Relaxed surfaces of HfAlTe3 (R-3)

Miller indices refer to the conventional cell with roughly a = 7.1 Å, c = 20.1 Å. A slab's termination, or an adsorbate's site, needn't be the most stable one. Unless it was free, the lattice is the bulk crystal's, which may come from another functional.

A (0001) slab (4 Al, 4 Hf and 12 Te atoms), relaxed in r2SCAN+rVV10:
20
Lattice="7.178 0 0 -3.589 6.2163 0 0 0 25.4886" pbc="T T F"
Te 2.582 0.005 7.491
Te 5.883 2.234 7.491
Te 2.302 3.978 7.491
Al 0 0 8.074
Hf 3.589 2.072 9.288
Hf 0 4.144 9.267
Al 0 0 10.523
Te 1.292 2.247 11.064
Te -2.289 3.974 11.064
Te 0.997 6.211 11.064
Te 2.289 0.17 14.424
Te 5.886 1.897 14.424
Te 2.592 4.149 14.424
Al 0 4.144 14.965
Hf 0 0 16.222
Hf 3.589 2.072 16.201
Al 0 4.144 17.415
Te 4.876 0.166 17.998
Te 1.295 1.91 17.998
Te 4.596 4.14 17.998

A (01-15) slab (8 Al, 8 Hf and 24 Te atoms), relaxed in r2SCAN+rVV10:
40
Lattice="7.178 0 0 3.589 12.4578 0 0 0 28.3344" pbc="T T F"
Te 1.284 1.415 6.654
Te 9.74 10.413 7.511
Hf 6.644 0.558 8.425
Al 2.844 0.561 8.589
Te 5.902 8.655 8.748
Te 4.672 2.397 8.927
Al 7.494 10.743 8.921
Te 2.328 7.154 9.679
Hf 3.554 9.692 10.19
Te 1.041 0.017 10.608
Te 6.23 5.344 10.945
Hf 7.185 8.075 11.259
Al 3.65 5.637 11.422
Te 8.376 10.696 11.489
Te 2.302 3.496 12.202
Te 4.889 9.194 12.696
Te 5.869 2.056 13.151
Al 3.576 6.995 13.459
Hf 7.182 4.625 13.593
Te 8.174 7.35 13.91
Te 2.593 0.19 14.424
Hf 3.585 2.914 14.742
Al 7.191 0.544 14.875
Te 4.898 5.483 15.183
Te 9.467 10.804 15.638
Te 1.287 4.044 16.132
Te 5.98 9.301 16.845
Al 7.117 1.902 16.913
Hf 7.171 11.922 17.076
Te 4.537 2.195 17.389
Te 2.548 7.523 17.727
Hf 3.624 10.306 18.145
Te 1.261 0.385 18.655
Te 6.095 5.143 19.407
Al 6.862 9.255 19.413
Te 8.454 11.343 19.586
Al 7.923 6.979 19.745
Hf 4.123 6.981 19.909
Te 4.616 9.584 20.823
Te 2.305 6.125 21.681
